Relaxed structures: R-3m PtCoO2(01-12) on R-3m PdCoO2(01-12)

3 cells of PtCoO2(01-12) on 3 of PdCoO2(01-12), with [20-2-1] along [20-2-1]; the film is strained by +1.7% and −2.0% in the plane and +0.2% along its normal. The learned potential PET-MAD placed the film on the substrate, for up to three pairs of terminations. DFT then relaxed up to 6 Å on each side of the interface, with the rest of the substrate held and the rest of the film rigid, and the same atoms of each slab alone.

The interface (30 Co, 60 O, 15 Pd and 15 Pt atoms), relaxed in r2SCAN+rVV10:
120
Lattice="2.817 6.133 0 -5.634 6.133 0 0 0 35.84" pbc="T T F"
O -1.408 2.368 6.81
O -4.225 8.501 6.81
O -1.408 8.501 6.81
Co -2.816 3.41 7.353
Co 0.001 3.41 7.353
Pd -4.223 6.617 7.38
Pd -1.406 6.617 7.38
Pd 1.411 6.617 7.38
Co -2.816 9.543 7.353
O -4.224 4.635 7.796
O -1.407 4.635 7.796
O 1.41 4.635 7.796
O 0.001 3.045 9.155
O -2.816 9.178 9.155
O 0.001 9.178 9.155
Pd 0.001 1.116 9.687
Co -1.409 4.186 9.658
Co 1.408 4.186 9.658
Pd -2.816 7.249 9.687
Pd 0.001 7.249 9.687
Co -1.409 10.319 9.658
O -2.816 5.323 10.196
O 0.001 5.323 10.196
O -2.816 11.457 10.196
O -1.407 3.7 11.492
O 1.41 3.7 11.492
O -1.407 9.833 11.492
Pd -1.409 1.773 12.02
Co -2.817 4.839 12.02
Co 0 4.839 12.02
Pd -4.226 7.906 12.02
Pd -1.409 7.906 12.02
Co -2.817 10.972 12.02
O -4.231 5.981 12.55
O -1.406 5.982 12.537
O 1.411 5.983 12.545
O -2.822 4.357 13.838
O 0.005 4.353 13.841
O -2.815 10.49 13.846
Pd -2.829 8.554 14.313
Pd 0.016 8.559 14.342
Pd 0.004 2.422 14.363
Co -4.227 5.507 14.391
Co -1.419 5.501 14.359
Co 1.421 5.501 14.377
O -2.837 6.646 14.828
O 0.005 0.511 14.938
O 0.022 6.628 14.872
O -1.44 5.013 16.183
O 1.41 5.005 16.188
O -4.201 5.052 16.255
Pd 1.382 3.061 16.58
Pd -1.366 9.231 16.599
Co -0.048 6.156 16.691
Pd -1.399 3.088 16.752
Co 2.812 6.13 16.819
Co -2.792 6.197 16.789
O -1.39 7.32 16.894
O -4.257 7.322 17.336
O 1.38 7.273 17.264
O 1.456 3.591 18.648
O -0.387 5.658 18.566
O -2.313 7.731 18.959
Co -0.355 3.846 19.077
Co -2.228 5.93 19.079
Co -4.086 7.914 19.181
Pt -2.72 11.005 19.159
Pt 1.032 6.897 19.316
Pt -0.87 8.992 19.309
O -2.156 4.119 19.634
O -0.296 2.047 19.703
O -4.028 6.109 19.698
O 0.01 4.196 20.972
O -3.768 8.282 21.026
O -1.856 6.225 21.064
Co 0.076 2.392 21.514
Co -1.791 4.43 21.495
Pt 1.478 5.444 21.535
Co -3.67 6.463 21.524
Pt -0.394 7.476 21.584
Pt -2.289 9.536 21.583
O 0.145 0.575 22.05
O -1.726 2.619 22.049
O -3.604 4.657 22.06
O -1.429 4.756 23.349
O 0.446 2.716 23.354
O -3.311 6.804 23.357
Co -1.361 2.95 23.875
Co -3.239 4.994 23.875
Pt 0.047 6.015 23.875
Co -5.117 7.038 23.875
Pt -1.831 8.059 23.875
Pt -3.709 10.104 23.875
O 1.531 7.277 24.397
O -0.347 9.321 24.397
O -2.225 11.365 24.397
O -0.995 3.286 25.691
O -2.873 5.33 25.691
O -4.751 7.375 25.691
Co -0.916 1.484 26.229
Co -2.794 3.529 26.229
Pt 0.489 4.545 26.183
Co -4.672 5.573 26.229
Pt -1.389 6.59 26.183
Pt -3.267 8.634 26.183
O 1.975 5.81 26.726
O 0.097 7.854 26.726
O -1.781 9.899 26.726
O -0.57 1.801 28.085
O -2.448 3.845 28.085
O -4.326 5.889 28.085
Pt 0.939 3.083 28.493
Pt -0.939 5.127 28.493
Co 2.252 6.068 28.533
Pt -2.817 7.172 28.493
Co 0.373 8.112 28.533
Co -1.505 10.157 28.533
O 0.5 6.352 29.038
O -1.378 8.396 29.038
O -3.256 10.441 29.038

The strained slab of R-3m PtCoO2(01-12) alone (15 Co, 30 O and 15 Pt atoms), relaxed in r2SCAN+rVV10:
60
Lattice="2.817 6.133 0 -5.634 6.133 0 0 0 24" pbc="T T F"
O 1.47 3.641 6.813
O -0.408 5.686 6.813
O -2.286 7.73 6.813
Co -0.274 3.933 7.329
Co -2.152 5.977 7.329
Co -4.03 8.021 7.329
Pt 1.03 6.919 7.363
Pt -0.848 8.963 7.363
Pt -2.726 11.007 7.363
O -0.267 2.07 7.793
O -2.145 4.114 7.793
O -4.023 6.159 7.793
O 0.005 4.194 9.145
O -1.873 6.238 9.145
O -3.751 8.283 9.145
Co 0.071 2.381 9.634
Co -1.807 4.426 9.634
Co -3.685 6.47 9.634
Pt 1.478 5.449 9.671
Pt -0.4 7.494 9.671
Pt -2.278 9.538 9.671
O 0.14 0.573 10.173
O -1.738 2.617 10.173
O -3.616 4.661 10.173
O 0.435 2.716 11.479
O -1.443 4.761 11.479
O -3.321 6.805 11.479
Co -1.374 2.951 12
Co -3.252 4.995 12
Pt 0.034 6.017 12
Co -5.13 7.04 12
Pt -1.844 8.061 12
Pt -3.722 10.105 12
O 1.518 7.278 12.522
O -0.36 9.322 12.522
O -2.238 11.367 12.522
O -1.009 3.287 13.815
O -2.887 5.332 13.815
O -4.765 7.376 13.815
Pt 0.476 4.547 14.307
Pt -1.402 6.591 14.307
Pt -3.28 8.636 14.307
Co -0.929 1.486 14.354
Co -2.807 3.53 14.354
Co -4.685 5.575 14.354
O 1.962 5.812 14.85
O 0.084 7.856 14.85
O -1.794 9.9 14.85
O -0.583 1.802 16.209
O -2.461 3.847 16.209
O -4.339 5.891 16.209
Pt 0.926 3.085 16.617
Pt -0.952 5.129 16.617
Pt -2.83 7.173 16.617
Co 2.238 6.07 16.658
Co 0.36 8.114 16.658
Co -1.518 10.158 16.658
O 0.487 6.354 17.162
O -1.391 8.398 17.162
O -3.269 10.442 17.162
